Relaxed crystal structures

KAsSe2 (Cc), relaxed in r2SCAN+rVV10:
{"group": "Cc", "cell": {"a": 7.725, "b": 10.443, "c": 12.548, "beta": 106.95}, "sites": [["K", "4a", 0, 0.0304, 0], ["K", "4a", 0.205, 0.2778, 0.7652], ["As", "4a", 0.1005, 0.4086, 0.092], ["As", "4a", 0.2771, 0.1775, 0.3233], ["Se", "4a", 0.0565, 0.0242, 0.2613], ["Se", "4a", 0.106, 0.3786, 0.2885], ["Se", "4a", 0.3022, 0.2615, 0.0567], ["Se", "4a", 0.3045, 0.1973, 0.5234]]}

FeAsSe (P21/c), relaxed in r2SCAN+rVV10:
{"group": "P2_1/c", "cell": {"a": 5.877, "b": 5.82, "c": 5.917, "beta": 113}, "sites": [["Fe", "4e", 0.224, 0.0003, 0.2088], ["As", "4e", 0.357, 0.6365, 0.1229], ["Se", "4e", 0.1559, 0.1316, 0.8214]]}

Ge4As2Te7 (R-3m), relaxed in r2SCAN+rVV10:
{"group": "R-3m", "cell": {"a": 4.141, "c": 71.052}, "sites": [["Ge", "6c", 0, 0, 0.0737], ["Ge", "6c", 0, 0, 0.3088], ["As", "6c", 0, 0, 0.4569], ["Te", "3a", 0, 0, 0], ["Te", "6c", 0, 0, 0.145], ["Te", "6c", 0, 0, 0.2358], ["Te", "6c", 0, 0, 0.3822]]}

Ge5As2Te8 (P-3m1), relaxed in r2SCAN+rVV10:
{"group": "P-3m1", "cell": {"a": 4.149, "c": 27.005}, "sites": [["Ge", "1a", 0, 0, 0], ["Ge", "2d", "1/3", "2/3", 0.1286], ["Ge", "2d", "1/3", "2/3", 0.7424], ["As", "2c", 0, 0, 0.3884], ["Te", "2c", 0, 0, 0.1922], ["Te", "2d", "1/3", "2/3", 0.3201], ["Te", "2d", "1/3", "2/3", 0.5552], ["Te", "2d", "1/3", "2/3", 0.9359]]}
